Relaxed structures: Im-3m Mo(110) on Pm-3m ErMg(110)

6 cells of Mo(110) on 2 of ErMg(110), with [1-1-1] along [1-10]; the film is strained by −2.8% and −2.8% in the plane and +1.9% along its normal. The learned potential PET-MAD placed the film on the substrate, for up to three pairs of terminations. DFT then relaxed up to 6 Å on each side of the interface, with the rest of the substrate held and the rest of the film rigid, and the same atoms of each slab alone.

The interface (Er10Mg10Mo36), relaxed in r2SCAN+rVV10:
56
Lattice="0 5.3012 0 -7.497 0 0 0 0 38.4" pbc="T T F"
Mg -5.624 2.641 6.848
Mg -1.876 2.641 6.848
Er -3.749 5.29 7.002
Er -0.001 5.29 7.002
Er -3.754 2.649 9.537
Er -0.005 2.649 9.537
Mg -5.622 0 9.621
Mg -1.874 0 9.621
Er -3.749 0 12.271
Er 0 0 12.271
Mg -5.623 2.651 12.271
Mg -1.874 2.651 12.271
Er -7.496 2.65 14.946
Er -3.747 2.65 14.917
Mg -1.879 0 14.96
Mg -5.615 5.3 14.959
Mg -1.807 2.584 17.648
Mg -5.682 2.697 17.649
Er -7.492 5.293 17.653
Er -3.744 5.291 17.677
Mo -7.489 2.63 20.14
Mo -2.455 0.902 20.213
Mo -4.982 1.684 20.232
Mo -2.499 3.577 20.234
Mo -5.024 4.359 20.212
Mo -7.488 5.28 20.406
Mo -6.234 0.876 22.507
Mo -1.256 1.76 22.503
Mo -3.739 2.631 22.508
Mo -6.222 3.501 22.503
Mo -1.243 4.386 22.507
Mo -3.739 5.282 22.51
Mo -2.489 0.862 24.775
Mo -4.986 1.749 24.782
Mo -7.488 2.631 24.78
Mo -2.491 3.512 24.782
Mo -4.988 4.399 24.774
Mo -7.487 5.281 24.779
Mo -6.238 0.863 27.047
Mo -1.24 1.746 27.047
Mo -3.739 2.63 27.047
Mo -6.238 3.513 27.047
Mo -1.24 4.397 27.047
Mo -3.739 5.28 27.047
Mo -2.488 0.864 29.312
Mo -4.987 1.747 29.312
Mo -7.486 2.631 29.312
Mo -2.488 3.514 29.312
Mo -4.987 4.398 29.312
Mo -7.486 5.281 29.312
Mo -6.239 0.861 31.514
Mo -1.241 1.745 31.514
Mo -3.74 2.628 31.514
Mo -6.239 3.512 31.514
Mo -1.241 4.396 31.514
Mo -3.74 5.279 31.514

The strained slab of Im-3m Mo(110) alone (Mo36), relaxed in r2SCAN+rVV10:
36
Lattice="0 5.3012 0 -7.497 0 0 0 0 25.6" pbc="T T F"
Mo -2.492 0.856 7.171
Mo -4.991 1.741 7.171
Mo -7.49 2.623 7.171
Mo -2.492 3.507 7.171
Mo -4.99 4.39 7.171
Mo -7.49 5.273 7.171
Mo -6.238 0.857 9.373
Mo -1.241 1.741 9.373
Mo -3.74 2.625 9.372
Mo -6.239 3.508 9.372
Mo -1.24 4.392 9.372
Mo -3.74 5.275 9.373
Mo -2.487 0.859 11.649
Mo -4.986 1.743 11.649
Mo -7.485 2.626 11.649
Mo -2.487 3.509 11.648
Mo -4.986 4.393 11.649
Mo -7.485 5.277 11.649
Mo -6.236 0.859 13.928
Mo -1.238 1.743 13.928
Mo -3.737 2.626 13.928
Mo -6.236 3.51 13.928
Mo -1.238 4.393 13.928
Mo -3.737 5.277 13.928
Mo -2.486 0.86 16.193
Mo -4.985 1.743 16.193
Mo -7.484 2.627 16.193
Mo -2.486 3.51 16.193
Mo -4.985 4.394 16.193
Mo -7.484 5.278 16.193
Mo -6.237 0.858 18.396
Mo -1.239 1.741 18.396
Mo -3.738 2.625 18.396
Mo -6.237 3.508 18.396
Mo -1.239 4.392 18.396
Mo -3.738 5.275 18.396
